Relaxed structures from a DFT study of the aqueous cleavage of the In-O bond of In(OH)2(H2O)-OZn(OH)(H2O)2 (a cluster model of an oxide of In, Ga, Zn or Sn, such as IGZO or ITO) by HF; 3 further explicit waters

They can include metastable forms and fragments. Learned potentials proposed many of the starting structures.

The reactants' complex (1 F, 16 H, 1 In, 10 O and 1 Zn atoms, singlet), relaxed in B3LYP-D4 in a continuum of water:
29
pbc="F F F"
O 1.11 -2.871 -0.871
Zn 0.812 -0.989 -1.17
O 0.615 -0.19 -3.009
O 2.16 0.159 -0.143
O -0.884 -0.613 -0.191
In -0.663 -0.905 1.902
O -2.084 -1.628 3.188
O 1.309 -0.358 2.3
O -1.304 1.293 2.138
F -1.301 2.084 -0.298
O 1.261 2.681 -0.385
O -1.075 1.809 -2.892
O -0.013 -3.032 1.422
H 2.05 -3.103 -0.853
H 1.44 0.132 -3.408
H -0.029 0.591 -3.007
H 1.949 -0.028 0.827
H 1.914 1.117 -0.27
H -2.614 -0.892 3.532
H 1.787 -1.095 2.71
H -1.364 1.705 1.221
H -2.183 1.386 2.538
H -1.127 0.327 -0.342
H 1.426 3.094 -1.246
H 0.282 2.51 -0.361
H -1.246 1.942 -1.921
H -1.934 1.586 -3.281
H 0.462 -3.055 0.502
H -0.754 -3.656 1.367

The products' complex (1 F, 16 H, 1 In, 10 O and 1 Zn atoms, singlet), relaxed in B3LYP-D4 in a continuum of water:
29
pbc="F F F"
O -1.006 -2.752 -2.451
Zn -0.457 -1.373 -1.262
O -1.561 -1.404 0.445
O 1.47 -1.452 -0.607
O -0.638 0.549 -1.913
In 0.518 1.427 1.439
O -1.071 2.04 0.251
O 2.112 1.009 0.176
O -0.036 -0.355 2.351
F 1.013 2.839 2.815
O -3.341 0.622 0.429
O 1.819 1.529 -2.433
O 1.526 -2.484 1.882
H -0.495 -2.72 -3.272
H -1.02 -1.072 1.221
H -2.315 -0.756 0.387
H 1.796 -0.538 -0.355
H 1.524 -1.962 0.247
H -1.079 3.001 0.12
H 0.947 -1.731 2.179
H -0.87 1.157 -1.151
H -0.462 -0.21 3.209
H 2.968 1.094 0.625
H -2.575 1.254 0.367
H -3.837 0.742 -0.395
H 1.817 2.48 -2.621
H 2.027 1.449 -1.463
H 0.234 0.904 -2.237
H 0.994 -3.283 2.017

An intermediate (1 F, 16 H, 1 In, 10 O and 1 Zn atoms, singlet), relaxed in B3LYP-D4 in a continuum of water:
29
pbc="F F F"
O 1.855 1.021 3.164
Zn 0.477 0.821 1.856
O -0.611 2.263 1.075
O -0.848 -0.624 2.544
O 0.917 -0.128 0.115
In -0.746 -0.765 -1.126
O -1.369 -2.018 0.459
O 0.069 0.746 -2.595
O 0.697 -2.292 -2.02
F -2.108 -1.343 -2.571
O 2.288 -2.445 0.139
O -2.115 0.913 -0.471
O 0.48 2.971 -1.237
H 2.22 1.916 3.139
H 0.11 2.781 -0.323
H -0.966 2.918 1.692
H -1.103 -1.239 1.759
H -0.473 -1.195 3.232
H -2.303 -2.256 0.366
H -0.553 0.942 -3.314
H 1.517 0.436 -0.397
H 0.259 -3.111 -2.303
H 1.335 -2.548 -1.297
H 1.839 -1.573 0.31
H 1.959 -3.042 0.827
H -1.61 1.515 0.199
H -2.886 0.567 0.005
H 0.242 1.623 -2.124
H 1.424 3.147 -1.104

An intermediate (1 F, 16 H, 1 In, 10 O and 1 Zn atoms, singlet), relaxed in B3LYP-D4 in a continuum of water:
29
pbc="F F F"
O 0.565 -2.37 -2.25
Zn 0.088 -1.739 -0.526
O -1.14 -2.506 0.851
O 1.79 -1.479 0.566
O -0.552 0.221 -0.412
In -0.438 1.182 1.864
O 1.594 0.946 1.401
O -1.558 2.679 0.959
O -1.522 -0.535 2.369
F -0.209 1.975 3.774
O 2.507 -0.602 -2.742
O 1.52 1.529 -1.308
O -2.892 1.342 -0.9
H -0.181 -2.331 -2.867
H -1.344 -1.732 1.523
H -1.992 -2.823 0.512
H 2.595 -1.576 0.034
H 1.806 -0.527 0.94
H 2.16 1.22 2.139
H -3.652 0.867 -0.529
H -1.465 0.481 -0.735
H -1.427 -0.736 3.312
H -1.949 3.257 1.631
H 1.771 -1.278 -2.654
H 2.587 -0.425 -3.691
H 1.819 1.429 -0.375
H 1.959 0.803 -1.816
H 0.124 0.789 -0.902
H -2.565 1.939 -0.166
